Relaxed structures from a DFT study of P substituting for Al at the coincidence interface of NiAl(110) with Si-terminated 3C-SiC(111)

They can include metastable forms and reference structures, such as a clean host or a free molecule. Learned potentials proposed many of the starting structures, and made any amorphous part.

A slab (Al59C56Ni60PSi56, net moment 4.7 μB), relaxed in r2SCAN with the first 48 atoms held:
232
Lattice="0 8.0993 0 -14.3177 0 0 0 0 33.24" pbc="T T F"
Si -14.271 0.016 14.029
Si -2.995 0.574 14.04
Si -0.983 2.911 14
Si -4.018 3.498 13.998
Si -13.252 5.197 14.044
Si -1.98 5.768 14.022
Si -5.034 6.35 14.031
Si -8.126 6.944 14.022
Si -6.059 1.154 14.105
Si -9.154 1.729 14.142
Si -12.248 2.318 14.051
Si -7.07 4.089 14.058
Si -10.185 4.643 14.057
Si -11.228 7.547 14.056
C -2.678 2.324 14.635
C -5.705 2.917 14.592
C -0.622 4.632 14.622
C -3.672 5.217 14.618
C -12.92 6.954 14.571
C -1.64 7.537 14.625
C -4.682 0.003 14.721
C -10.888 1.192 14.744
C -13.958 1.771 14.692
C -8.787 3.513 14.713
C -11.867 4.051 14.686
C -6.752 5.821 14.674
C -9.829 6.373 14.699
C -7.776 0.564 14.789
Al -10.721 2.905 16.445
Ni -0.546 0.825 16.458
Ni -3.714 1.017 16.47
Al -13.605 2.851 16.503
Al -2.242 3.004 16.506
Al -5.167 3.062 16.527
Ni -9.293 4.966 16.465
Al -13.447 6.874 16.506
Al -2.092 6.977 16.52
Al -7.948 3.015 16.563
Ni -12.108 4.766 16.646
Ni -0.666 4.854 16.634
Ni -3.642 5.084 16.633
Ni -6.503 5.178 16.638
Al -10.624 6.894 16.598
Al -7.863 7.052 16.592
Al -5.022 7.127 16.579
Ni -11.882 0.852 16.651
Ni -6.678 0.978 16.685
Ni -9.283 0.918 16.761
P -8.5 5.173 4.788
Si -3.046 0.548 6.491
Si -6.129 1.12 6.467
Si -12.22 2.282 6.489
Si -0.994 2.866 6.487
Si -4.086 3.45 6.471
Si -7.255 4.116 6.511
Si -10.042 4.642 6.517
Si -13.239 5.185 6.481
Si -2.013 5.753 6.488
Si -8.186 6.764 6.517
Si -14.278 8.07 6.496
Si -9.179 1.714 6.556
Si -5.115 6.328 6.55
Si -11.193 7.472 6.568
C -7.825 0.49 7.025
C -5.828 2.903 7.008
C -11.823 4.046 7.022
C -10.872 1.131 7.127
C -13.934 1.722 7.088
C -2.709 2.299 7.076
C -0.629 4.609 7.081
C -3.72 5.187 7.091
C -12.911 6.922 7.111
C -1.669 7.5 7.087
C -4.752 8.087 7.09
C -8.831 3.41 7.245
C -6.769 5.769 7.23
C -9.861 6.351 7.248
Si -7.806 0.541 8.996
Si -10.87 1.143 9.034
Si -13.937 1.721 8.991
Si -2.696 2.303 8.983
Si -5.781 2.887 8.976
Si -11.864 4.041 8.987
Si -0.634 4.616 8.984
Si -3.712 5.191 8.997
Si -12.913 6.925 9.015
Si -1.667 7.505 8.992
Si -4.742 8.088 9
Si -8.827 3.437 9.093
Si -6.771 5.771 9.077
Si -9.853 6.355 9.092
C -12.572 0.571 9.632
C -1.327 1.152 9.599
C -4.406 1.736 9.595
C -7.453 2.281 9.649
C -13.575 3.465 9.591
C -2.337 4.044 9.594
C -5.406 4.611 9.635
C -0.297 6.357 9.615
C -3.371 6.938 9.608
C -6.434 7.521 9.646
C -9.498 0.005 9.665
C -10.532 2.879 9.673
C -8.478 5.195 9.685
C -11.552 5.774 9.655
Si -12.576 0.575 11.529
Si -1.327 1.157 11.498
Si -4.394 1.735 11.515
Si -13.586 3.473 11.502
Si -2.336 4.054 11.49
Si -5.4 4.618 11.525
Si -11.552 5.776 11.546
Si -0.293 6.362 11.517
Si -3.359 6.943 11.51
Si -6.424 7.528 11.537
Si -9.496 0.013 11.556
Si -7.444 2.298 11.565
Si -10.527 2.887 11.569
Si -8.472 5.197 11.559
C -14.278 0.018 12.127
C -3.026 0.587 12.127
C -0.973 2.899 12.103
C -4.026 3.476 12.106
C -13.244 5.202 12.134
C -1.992 5.794 12.113
C -5.059 6.374 12.133
C -6.084 1.15 12.184
C -9.152 1.741 12.217
C -12.234 2.316 12.16
C -7.102 4.052 12.157
C -10.174 4.631 12.171
C -8.128 6.955 12.155
C -11.193 7.531 12.159
Al -2.138 0.928 18.431
Ni -0.647 6.976 18.448
Al -13.55 0.882 18.5
Al -5.043 0.973 18.532
Ni -9.335 2.941 18.549
Ni -0.721 2.916 18.512
Ni -6.509 3.004 18.518
Ni -3.636 2.978 18.471
Al -2.139 4.975 18.547
Ni -12.103 6.943 18.513
Ni -3.558 7.024 18.527
Ni -12.134 2.879 18.554
Al -13.565 4.925 18.572
Al -10.703 4.938 18.579
Al -7.907 4.995 18.585
Al -5.04 5.017 18.58
Ni -9.28 7.005 18.614
Ni -6.459 7.058 18.613
Al -10.706 0.899 18.679
Al -7.9 0.952 18.699
Ni -3.56 0.918 20.492
Ni -0.71 0.935 20.483
Al -2.15 2.941 20.538
Al -2.118 7.006 20.54
Ni -12.176 0.936 20.61
Ni -6.426 0.911 20.618
Al -13.599 2.939 20.572
Al -10.737 2.951 20.619
Al -7.881 2.961 20.615
Al -5.015 2.951 20.562
Ni -12.168 4.964 20.596
Ni -9.311 4.979 20.607
Ni -6.444 4.985 20.59
Ni -3.564 4.973 20.571
Ni -0.704 4.97 20.576
Al -13.588 6.997 20.56
Al -10.744 6.987 20.626
Al -7.875 6.997 20.648
Al -4.989 7.007 20.589
Ni -9.315 0.92 20.702
Al -2.137 0.923 22.548
Al -13.625 0.923 22.581
Al -7.849 0.924 22.639
Al -4.976 0.924 22.587
Ni -6.419 2.942 22.618
Ni -12.175 2.953 22.649
Ni -3.56 2.954 22.595
Ni -0.718 2.956 22.609
Al -13.587 4.976 22.619
Al -10.742 4.975 22.648
Al -7.884 4.97 22.636
Al -4.998 4.969 22.593
Al -2.137 4.973 22.585
Ni -12.178 7.005 22.644
Ni -6.415 6.992 22.645
Ni -3.557 6.99 22.612
Ni -0.716 6.989 22.598
Al -10.76 0.925 22.657
Ni -9.318 2.941 22.656
Ni -9.321 7.006 22.673
Ni -12.204 0.925 24.613
Ni -9.294 0.922 24.62
Ni -6.409 0.92 24.623
Ni -3.557 0.923 24.593
Ni -0.727 0.924 24.594
Al -13.624 2.949 24.625
Al -4.989 2.949 24.622
Al -2.149 2.947 24.62
Al -7.846 2.95 24.629
Ni -6.413 4.979 24.605
Ni -3.564 4.976 24.606
Ni -0.728 4.966 24.608
Al -13.623 6.994 24.623
Al -7.85 6.995 24.64
Al -4.984 6.999 24.637
Al -2.141 6.998 24.622
Al -10.741 2.962 24.709
Ni -12.165 4.967 24.678
Ni -9.318 4.973 24.676
Al -10.747 6.982 24.712
Ni -12.289 2.903 26.541
Ni -9.189 2.908 26.537
Ni -6.403 2.949 26.545
Ni -3.571 2.95 26.542
Ni -0.742 2.949 26.548
Ni -12.29 7.035 26.542
Ni -9.195 7.037 26.544
Ni -3.56 6.997 26.55
Ni -0.738 6.993 26.549
Ni -6.404 7.001 26.555
Al -10.743 0.923 26.698
Al -7.839 0.924 26.749
Al -4.985 0.924 26.738
Al -2.148 0.924 26.736
Al -13.627 4.971 26.722
Al -7.838 4.972 26.717
Al -4.992 4.973 26.733
Al -2.151 4.971 26.734
Al -13.638 0.921 26.752

A slab (Al59C56Ni60PSi56, net moment 1.9 μB), relaxed in r2SCAN with the first 48 atoms held:
232
Lattice="0 8.0993 0 -14.3177 0 0 0 0 33.24" pbc="T T F"
Si -14.271 0.016 14.029
Si -2.995 0.574 14.04
Si -0.983 2.911 14
Si -4.018 3.498 13.998
Si -13.252 5.197 14.044
Si -1.98 5.768 14.022
Si -5.034 6.35 14.031
Si -8.126 6.944 14.022
Si -6.059 1.154 14.105
Si -9.154 1.729 14.142
Si -12.248 2.318 14.051
Si -7.07 4.089 14.058
Si -10.185 4.643 14.057
Si -11.228 7.547 14.056
C -2.678 2.324 14.635
C -5.705 2.917 14.592
C -0.622 4.632 14.622
C -3.672 5.217 14.618
C -12.92 6.954 14.571
C -1.64 7.537 14.625
C -4.682 0.003 14.721
C -10.888 1.192 14.744
C -13.958 1.771 14.692
C -8.787 3.513 14.713
C -11.867 4.051 14.686
C -6.752 5.821 14.674
C -9.829 6.373 14.699
C -7.776 0.564 14.789
Al -10.721 2.905 16.445
Ni -0.546 0.825 16.458
Ni -3.714 1.017 16.47
Al -13.605 2.851 16.503
Al -2.242 3.004 16.506
Al -5.167 3.062 16.527
Ni -9.293 4.966 16.465
Al -13.447 6.874 16.506
Al -2.092 6.977 16.52
Al -7.948 3.015 16.563
Ni -12.108 4.766 16.646
Ni -0.666 4.854 16.634
Ni -3.642 5.084 16.633
Ni -6.503 5.178 16.638
Al -10.624 6.894 16.598
Al -7.863 7.052 16.592
Al -5.022 7.127 16.579
Ni -11.882 0.852 16.651
Ni -6.678 0.978 16.685
Ni -9.283 0.918 16.761
Si -3.041 0.544 6.503
Si -6.114 1.131 6.515
Si -9.177 1.706 6.527
Si -12.236 2.282 6.518
Si -0.994 2.859 6.505
Si -4.072 3.437 6.508
Si -7.138 4.016 6.524
Si -10.189 4.599 6.529
Si -13.256 5.172 6.512
Si -2.015 5.748 6.5
Si -5.09 6.333 6.505
Si -8.151 6.919 6.52
Si -11.214 7.49 6.52
Si -14.284 8.065 6.506
C -7.808 0.56 7.126
C -10.873 1.133 7.127
C -13.941 1.711 7.104
C -2.697 2.289 7.098
C -5.767 2.871 7.121
C -8.83 3.446 7.137
C -11.888 4.026 7.122
C -0.642 4.604 7.099
C -3.718 5.184 7.096
C -6.787 5.763 7.113
C -9.846 6.345 7.125
C -12.914 6.919 7.111
C -1.669 7.493 7.096
C -4.743 8.077 7.102
Si -7.803 0.567 9.029
Si -10.869 1.142 9.029
Si -13.94 1.717 9.008
Si -2.695 2.296 9.002
Si -5.763 2.876 9.025
Si -8.824 3.453 9.039
Si -11.887 4.032 9.026
Si -0.64 4.612 9.002
Si -3.713 5.192 9.001
Si -6.781 5.771 9.016
Si -9.844 6.352 9.028
Si -12.912 6.925 9.015
Si -1.666 7.501 9.001
Si -4.737 8.083 9.007
C -12.57 0.569 9.635
C -1.327 1.146 9.613
C -4.396 1.723 9.629
C -13.591 3.458 9.622
C -2.342 4.042 9.605
C -5.413 4.624 9.626
C -8.478 5.201 9.643
C -11.542 5.779 9.64
C -0.294 6.355 9.62
C -3.367 6.934 9.616
C -6.435 7.513 9.634
C -7.459 2.304 9.662
C -10.522 2.88 9.66
C -9.5 8.096 9.651
Si -9.499 0.006 11.548
Si -12.573 0.575 11.53
Si -1.327 1.154 11.507
Si -4.392 1.73 11.529
Si -13.593 3.47 11.516
Si -2.339 4.053 11.497
Si -5.405 4.628 11.521
Si -8.472 5.2 11.537
Si -11.544 5.78 11.538
Si -0.29 6.361 11.52
Si -3.358 6.941 11.515
Si -6.424 7.523 11.53
Si -7.451 2.308 11.568
Si -10.519 2.886 11.562
C -14.276 0.018 12.13
C -3.024 0.584 12.138
C -0.978 2.897 12.112
C -4.032 3.479 12.106
C -13.238 5.202 12.133
C -1.99 5.793 12.117
C -5.059 6.376 12.136
C -8.129 6.953 12.148
C -6.089 1.149 12.181
C -9.153 1.736 12.216
C -12.23 2.316 12.159
C -7.105 4.06 12.155
C -10.169 4.632 12.163
C -11.192 7.53 12.161
Al -2.135 0.927 18.428
Ni -0.649 6.976 18.449
Al -13.555 0.884 18.503
Al -5.042 0.972 18.526
Ni -0.724 2.917 18.516
Ni -6.509 3.006 18.516
Ni -3.633 2.978 18.467
Al -2.138 4.979 18.544
Ni -12.105 6.945 18.512
Ni -3.557 7.025 18.538
Ni -12.137 2.879 18.558
Ni -9.334 2.94 18.552
Al -13.57 4.926 18.571
Al -10.701 4.939 18.577
Al -7.908 4.999 18.577
Al -5.037 5.021 18.572
Ni -9.277 7.009 18.62
Ni -6.456 7.057 18.625
Al -10.706 0.901 18.682
Al -7.9 0.95 18.696
Ni -3.557 0.926 20.473
Ni -0.724 0.932 20.495
Al -2.151 2.945 20.544
Al -5.013 2.955 20.549
Ni -12.185 0.94 20.609
Ni -6.424 0.915 20.604
Al -13.61 2.942 20.575
Al -10.733 2.952 20.621
Al -7.877 2.962 20.613
Ni -12.17 4.966 20.581
Ni -9.297 4.989 20.598
Ni -6.444 4.985 20.565
Ni -3.562 4.975 20.555
Ni -0.72 4.978 20.579
Al -13.594 7 20.556
Al -10.744 6.992 20.62
Al -4.985 7.01 20.611
Al -2.138 7.009 20.565
Ni -9.297 0.918 20.705
Al -7.85 7.001 20.671
Al -4.969 0.971 22.543
Al -5.001 4.931 22.549
Al -13.629 0.931 22.589
Al -10.76 0.933 22.643
Al -2.153 0.918 22.562
Ni -6.423 2.941 22.618
Ni -12.189 2.954 22.643
Ni -3.556 2.96 22.598
Ni -0.737 2.96 22.624
Al -13.605 4.978 22.6
Al -10.741 4.975 22.615
Al -7.853 4.984 22.626
Al -2.153 4.989 22.599
Ni -12.189 7.014 22.628
Ni -0.711 6.998 22.593
Al -7.836 0.917 22.656
Ni -9.288 2.94 22.653
Ni -9.321 7.013 22.655
Ni -3.638 6.992 22.733
Ni -6.332 7.004 22.761
Ni -6.334 0.849 24.628
Ni -12.194 0.931 24.631
Ni -9.31 0.931 24.637
Ni -3.623 0.855 24.604
Ni -0.726 0.936 24.599
Al -13.618 2.952 24.647
Al -7.83 2.954 24.641
Al -4.995 2.954 24.632
Al -2.176 2.953 24.627
Ni -12.182 4.97 24.621
Ni -9.307 4.972 24.615
Ni -0.719 4.965 24.616
Ni -6.353 5.058 24.62
Ni -3.637 5.054 24.615
Al -13.604 6.999 24.636
P -4.984 7.001 24.64
Al -2.079 7.001 24.626
Al -10.739 2.954 24.655
Al -10.759 6.999 24.652
Al -7.925 7.001 24.654
Ni -6.33 7.004 26.435
Ni -3.647 7.004 26.433
Ni -9.274 2.948 26.541
Ni -0.749 2.954 26.545
Ni -12.181 2.949 26.558
Ni -6.418 2.952 26.557
Ni -3.577 2.956 26.556
Ni -12.185 7.002 26.561
Ni -9.326 7.005 26.563
Ni -0.704 6.999 26.555
Al -13.62 0.934 26.745
Al -10.741 0.935 26.744
Al -7.845 0.914 26.711
Al -2.158 0.917 26.714
Al -13.608 4.969 26.741
Al -10.734 4.968 26.739
Al -7.852 4.989 26.709
Al -2.16 4.99 26.713
Al -4.992 0.968 26.833
Al -5.001 4.939 26.829

A slab (Al59C56Ni60PSi56, net moment 1.9 μB), relaxed in r2SCAN with the first 48 atoms held:
232
Lattice="0 8.0993 0 -14.3177 0 0 0 0 33.24" pbc="T T F"
Si -14.271 0.016 14.029
Si -2.995 0.574 14.04
Si -0.983 2.911 14
Si -4.018 3.498 13.998
Si -13.252 5.197 14.044
Si -1.98 5.768 14.022
Si -5.034 6.35 14.031
Si -8.126 6.944 14.022
Si -6.059 1.154 14.105
Si -9.154 1.729 14.142
Si -12.248 2.318 14.051
Si -7.07 4.089 14.058
Si -10.185 4.643 14.057
Si -11.228 7.547 14.056
C -2.678 2.324 14.635
C -5.705 2.917 14.592
C -0.622 4.632 14.622
C -3.672 5.217 14.618
C -12.92 6.954 14.571
C -1.64 7.537 14.625
C -4.682 0.003 14.721
C -10.888 1.192 14.744
C -13.958 1.771 14.692
C -8.787 3.513 14.713
C -11.867 4.051 14.686
C -6.752 5.821 14.674
C -9.829 6.373 14.699
C -7.776 0.564 14.789
Al -10.721 2.905 16.445
Ni -0.546 0.825 16.458
Ni -3.714 1.017 16.47
Al -13.605 2.851 16.503
Al -2.242 3.004 16.506
Al -5.167 3.062 16.527
Ni -9.293 4.966 16.465
Al -13.447 6.874 16.506
Al -2.092 6.977 16.52
Al -7.948 3.015 16.563
Ni -12.108 4.766 16.646
Ni -0.666 4.854 16.634
Ni -3.642 5.084 16.633
Ni -6.503 5.178 16.638
Al -10.624 6.894 16.598
Al -7.863 7.052 16.592
Al -5.022 7.127 16.579
Ni -11.882 0.852 16.651
Ni -6.678 0.978 16.685
Ni -9.283 0.918 16.761
Si -3.041 0.544 6.502
Si -6.114 1.131 6.515
Si -9.177 1.706 6.527
Si -12.236 2.282 6.518
Si -0.994 2.859 6.505
Si -4.072 3.437 6.508
Si -7.138 4.016 6.524
Si -10.189 4.599 6.529
Si -13.256 5.172 6.512
Si -2.015 5.748 6.5
Si -5.09 6.333 6.505
Si -8.151 6.918 6.52
Si -11.214 7.49 6.52
Si -14.284 8.065 6.506
C -7.808 0.56 7.126
C -10.873 1.133 7.127
C -13.941 1.711 7.104
C -2.697 2.289 7.098
C -5.767 2.871 7.121
C -8.83 3.446 7.137
C -11.888 4.026 7.122
C -0.642 4.604 7.099
C -3.718 5.184 7.096
C -6.787 5.763 7.113
C -9.846 6.345 7.125
C -12.914 6.919 7.111
C -1.669 7.493 7.096
C -4.743 8.077 7.102
Si -7.803 0.567 9.029
Si -10.869 1.142 9.028
Si -13.94 1.717 9.008
Si -2.695 2.296 9.002
Si -5.763 2.876 9.024
Si -8.824 3.453 9.039
Si -11.887 4.032 9.026
Si -0.64 4.612 9.002
Si -3.713 5.192 9.001
Si -6.781 5.771 9.016
Si -9.844 6.352 9.028
Si -12.912 6.925 9.014
Si -1.666 7.501 9.001
Si -4.737 8.083 9.007
C -12.57 0.569 9.635
C -1.327 1.146 9.613
C -4.396 1.723 9.628
C -13.591 3.458 9.622
C -2.342 4.042 9.605
C -5.413 4.624 9.626
C -8.478 5.201 9.643
C -11.542 5.779 9.639
C -0.294 6.355 9.62
C -3.367 6.934 9.616
C -6.435 7.514 9.634
C -7.459 2.304 9.662
C -10.522 2.88 9.66
C -9.5 8.096 9.651
Si -9.499 0.006 11.547
Si -12.574 0.575 11.53
Si -1.327 1.154 11.507
Si -4.392 1.73 11.529
Si -13.593 3.471 11.516
Si -2.34 4.053 11.497
Si -5.405 4.628 11.521
Si -8.472 5.2 11.537
Si -11.544 5.78 11.538
Si -0.29 6.361 11.52
Si -3.358 6.942 11.515
Si -6.424 7.523 11.53
Si -7.451 2.308 11.568
Si -10.519 2.886 11.562
C -14.276 0.018 12.13
C -3.024 0.584 12.138
C -0.979 2.897 12.112
C -4.033 3.479 12.106
C -13.238 5.202 12.133
C -1.99 5.793 12.117
C -5.059 6.376 12.136
C -8.129 6.953 12.148
C -6.089 1.149 12.181
C -9.153 1.736 12.216
C -12.23 2.316 12.159
C -7.105 4.06 12.155
C -10.169 4.632 12.163
C -11.192 7.531 12.16
Al -2.143 0.928 18.435
Al -13.558 0.882 18.498
Al -5.039 0.973 18.537
Ni -0.73 2.916 18.515
Ni -6.501 3.005 18.52
Ni -3.636 2.978 18.475
Al -2.143 4.976 18.549
Ni -12.106 6.944 18.514
Ni -3.558 7.025 18.532
Ni -0.655 6.977 18.45
Ni -12.139 2.878 18.555
Ni -9.329 2.939 18.553
Al -13.572 4.926 18.567
Al -10.701 4.938 18.574
Al -7.901 4.996 18.581
Al -5.035 5.018 18.581
Ni -9.274 7.006 18.616
Ni -6.451 7.058 18.616
Al -10.705 0.9 18.676
Al -7.891 0.951 18.697
Ni -3.561 0.918 20.509
Ni -0.72 0.935 20.49
Ni -12.187 0.935 20.598
Ni -6.417 0.911 20.626
Al -13.611 2.94 20.568
Al -2.154 2.942 20.55
Al -10.736 2.952 20.608
Al -7.869 2.96 20.611
Al -5.011 2.951 20.574
Ni -12.176 4.965 20.58
Ni -9.301 4.979 20.591
Ni -6.434 4.984 20.592
Ni -3.565 4.972 20.582
Ni -0.714 4.971 20.578
Al -13.599 6.997 20.555
Al -10.742 6.987 20.614
Al -7.863 6.996 20.645
Al -4.986 7.007 20.602
Al -2.124 7.007 20.552
Ni -9.301 0.92 20.689
Al -13.625 0.925 22.587
Al -10.759 0.926 22.62
Al -7.851 0.924 22.649
Al -4.982 0.925 22.61
Al -2.134 0.924 22.569
Ni -9.298 2.944 22.628
Ni -6.425 2.942 22.631
Ni -12.193 2.956 22.619
Ni -3.561 2.953 22.615
Ni -0.714 2.956 22.623
Al -13.595 4.978 22.614
Al -10.742 4.976 22.608
Al -7.877 4.971 22.633
Al -4.998 4.97 22.607
Al -2.139 4.974 22.597
Ni -12.196 7.006 22.612
Ni -9.3 7.005 22.646
Ni -3.557 6.993 22.633
Ni -0.713 6.992 22.608
Ni -6.422 6.994 22.662
Ni -12.184 0.926 24.62
Ni -9.315 0.922 24.634
Ni -6.44 0.921 24.649
Ni -3.555 0.924 24.612
Ni -0.697 0.926 24.617
Al -10.743 2.921 24.592
Al -5 2.946 24.644
Al -2.137 2.945 24.64
Ni -6.419 4.98 24.613
Ni -3.564 4.977 24.622
Ni -0.72 4.967 24.613
Al -10.751 7.025 24.595
Al -2.128 7.002 24.642
Al -13.595 2.952 24.657
Al -7.877 2.954 24.663
Ni -12.131 4.968 24.678
Ni -9.356 4.976 24.675
Al -13.595 6.993 24.651
Al -7.88 6.994 24.677
Al -4.994 7.004 24.659
Ni -6.435 2.943 26.561
Ni -3.568 2.947 26.553
Ni -0.71 2.943 26.564
Ni -12.094 3.036 26.565
Ni -9.387 3.04 26.562
P -10.74 4.971 26.581
Ni -12.101 6.906 26.566
Ni -9.396 6.905 26.567
Ni -6.432 7.009 26.572
Ni -3.557 7.002 26.561
Ni -0.701 7.003 26.562
Al -13.565 0.924 26.735
Al -10.744 0.924 26.724
Al -7.91 0.926 26.733
Al -4.997 0.926 26.746
Al -2.13 0.924 26.744
Al -13.66 4.971 26.728
Al -7.806 4.973 26.723
Al -4.993 4.974 26.74
Al -2.147 4.973 26.74

A slab (Al59C56Ni60PSi56, net moment 13.5 μB), relaxed in r2SCAN with the first 48 atoms held:
232
Lattice="0 8.0993 0 -14.3177 0 0 0 0 33.24" pbc="T T F"
Si -14.271 0.016 14.029
Si -2.995 0.574 14.04
Si -0.983 2.911 14
Si -4.018 3.498 13.998
Si -13.252 5.197 14.044
Si -1.98 5.768 14.022
Si -5.034 6.35 14.031
Si -8.126 6.944 14.022
Si -6.059 1.154 14.105
Si -9.154 1.729 14.142
Si -12.248 2.318 14.051
Si -7.07 4.089 14.058
Si -10.185 4.643 14.057
Si -11.228 7.547 14.056
C -2.678 2.324 14.635
C -5.705 2.917 14.592
C -0.622 4.632 14.622
C -3.672 5.217 14.618
C -12.92 6.954 14.571
C -1.64 7.537 14.625
C -4.682 0.003 14.721
C -10.888 1.192 14.744
C -13.958 1.771 14.692
C -8.787 3.513 14.713
C -11.867 4.051 14.686
C -6.752 5.821 14.674
C -9.829 6.373 14.699
C -7.776 0.564 14.789
Al -10.721 2.905 16.445
Ni -0.546 0.825 16.458
Ni -3.714 1.017 16.47
Al -13.605 2.851 16.503
Al -2.242 3.004 16.506
Al -5.167 3.062 16.527
Ni -9.293 4.966 16.465
Al -13.447 6.874 16.506
Al -2.092 6.977 16.52
Al -7.948 3.015 16.563
Ni -12.108 4.766 16.646
Ni -0.666 4.854 16.634
Ni -3.642 5.084 16.633
Ni -6.503 5.178 16.638
Al -10.624 6.894 16.598
Al -7.863 7.052 16.592
Al -5.022 7.127 16.579
Ni -11.882 0.852 16.651
Ni -6.678 0.978 16.685
Ni -9.283 0.918 16.761
Si -3.042 0.544 6.5
Si -6.113 1.128 6.512
Si -9.175 1.709 6.521
Si -12.237 2.284 6.515
Si -0.993 2.858 6.503
Si -4.07 3.438 6.506
Si -7.135 4.019 6.519
Si -10.192 4.599 6.524
Si -13.256 5.174 6.51
Si -2.016 5.751 6.498
Si -5.09 6.333 6.503
Si -8.154 6.916 6.517
Si -11.215 7.493 6.516
Si -14.284 8.065 6.504
C -7.809 0.559 7.125
C -10.872 1.135 7.125
C -13.941 1.709 7.106
C -2.697 2.289 7.099
C -5.767 2.87 7.12
C -8.83 3.448 7.134
C -11.891 4.026 7.123
C -0.644 4.603 7.098
C -3.719 5.183 7.098
C -6.787 5.764 7.114
C -9.85 6.344 7.125
C -12.915 6.918 7.112
C -1.67 7.495 7.097
C -4.742 8.076 7.104
Si -7.803 0.566 9.028
Si -10.869 1.142 9.027
Si -13.94 1.716 9.009
Si -2.695 2.296 9.003
Si -5.763 2.876 9.024
Si -8.824 3.454 9.037
Si -11.888 4.032 9.027
Si -0.64 4.611 9.002
Si -3.714 5.191 9.002
Si -6.781 5.772 9.017
Si -9.845 6.351 9.027
Si -12.912 6.924 9.015
Si -1.666 7.501 9.002
Si -4.737 8.082 9.008
C -12.569 0.569 9.634
C -1.327 1.146 9.613
C -4.396 1.723 9.628
C -13.592 3.458 9.622
C -2.342 4.041 9.605
C -5.414 4.623 9.625
C -8.479 5.201 9.642
C -11.542 5.778 9.64
C -0.294 6.355 9.62
C -3.367 6.933 9.616
C -6.435 7.513 9.634
C -9.501 8.096 9.649
C -7.46 2.304 9.66
C -10.522 2.881 9.658
Si -9.499 0.006 11.547
Si -12.573 0.575 11.53
Si -1.327 1.154 11.508
Si -4.392 1.73 11.529
Si -13.593 3.47 11.517
Si -2.339 4.053 11.498
Si -5.405 4.628 11.521
Si -8.472 5.2 11.536
Si -11.544 5.78 11.538
Si -0.29 6.361 11.52
Si -3.358 6.941 11.515
Si -6.424 7.523 11.53
Si -7.451 2.308 11.567
Si -10.518 2.886 11.561
C -14.276 0.018 12.13
C -3.024 0.584 12.137
C -0.978 2.897 12.111
C -4.033 3.479 12.106
C -13.238 5.202 12.132
C -1.989 5.793 12.116
C -5.059 6.376 12.135
C -8.129 6.952 12.147
C -6.089 1.149 12.18
C -9.153 1.736 12.214
C -12.23 2.316 12.158
C -7.105 4.06 12.154
C -10.169 4.632 12.162
C -11.192 7.531 12.16
Al -2.14 0.928 18.429
Ni -0.649 6.974 18.45
Al -13.552 0.882 18.498
Al -5.044 0.973 18.533
Ni -0.723 2.916 18.513
Ni -6.508 3.004 18.52
Ni -3.639 2.978 18.471
Al -2.143 4.974 18.548
Ni -12.101 6.945 18.514
Ni -3.56 7.025 18.527
Ni -12.132 2.876 18.555
Ni -9.331 2.939 18.554
Al -13.566 4.924 18.567
Al -10.701 4.937 18.575
Al -7.903 4.995 18.583
Al -5.039 5.017 18.579
Ni -9.277 7.005 18.617
Ni -6.458 7.058 18.616
Al -10.703 0.898 18.68
Al -7.897 0.951 18.7
Ni -3.562 0.916 20.493
Ni -0.713 0.933 20.482
Al -2.153 2.942 20.535
Al -2.122 7.002 20.537
Ni -12.178 0.933 20.608
Ni -6.426 0.908 20.627
Al -13.6 2.937 20.566
Al -10.735 2.947 20.62
Al -5.017 2.949 20.565
Al -7.874 2.957 20.618
Ni -12.167 4.963 20.582
Ni -9.307 4.976 20.592
Ni -6.439 4.982 20.592
Ni -3.572 4.97 20.579
Ni -0.705 4.968 20.574
Al -13.588 6.995 20.554
Al -10.742 6.987 20.626
Al -4.991 7.005 20.593
Ni -9.306 0.918 20.708
Al -7.869 6.995 20.652
Al -2.138 0.921 22.536
Al -13.624 0.921 22.587
Al -4.975 0.921 22.596
Ni -12.192 2.948 22.642
Ni -6.413 2.938 22.63
Ni -3.567 2.956 22.584
Ni -0.712 2.956 22.596
Al -13.609 4.974 22.613
Al -10.74 4.972 22.616
Al -7.869 4.967 22.619
Al -4.991 4.966 22.618
Al -2.138 4.97 22.587
Ni -12.194 7.005 22.634
Ni -3.563 6.982 22.604
Ni -0.711 6.985 22.581
Al -10.765 0.922 22.654
Al -7.843 0.921 22.66
Ni -9.305 2.931 22.654
Ni -9.308 7.01 22.671
Ni -6.41 6.991 22.659
Ni -12.217 0.923 24.642
Ni -9.305 0.918 24.648
Ni -6.387 0.917 24.646
Ni -3.549 0.92 24.593
Ni -0.729 0.923 24.59
Al -2.144 2.915 24.571
Al -4.979 2.95 24.649
Ni -12.172 4.964 24.612
Ni -9.305 4.971 24.62
Ni -6.433 4.976 24.612
Al -2.134 7.025 24.574
Al -13.626 2.949 24.657
Al -10.748 2.943 24.659
Al -7.853 2.943 24.654
Ni -3.516 4.973 24.675
Ni -0.761 4.965 24.676
Al -13.624 6.989 24.65
Al -10.756 6.996 24.661
Al -7.858 6.997 24.668
Al -4.972 6.991 24.664
Ni -12.188 2.935 26.565
Ni -9.299 2.936 26.556
Ni -6.415 2.939 26.56
Ni -3.488 3.038 26.556
Ni -0.805 3.039 26.562
P -2.14 4.969 26.577
Ni -3.474 6.898 26.565
Ni -0.792 6.901 26.56
Ni -12.192 7.001 26.566
Ni -9.31 7.002 26.562
Ni -6.414 7.004 26.569
Al -13.66 0.921 26.731
Al -10.754 0.921 26.746
Al -7.852 0.92 26.744
Al -4.941 0.92 26.73
Al -2.14 0.92 26.717
Al -13.542 4.968 26.729
Al -10.73 4.968 26.74
Al -7.875 4.97 26.739
Al -5.06 4.97 26.727
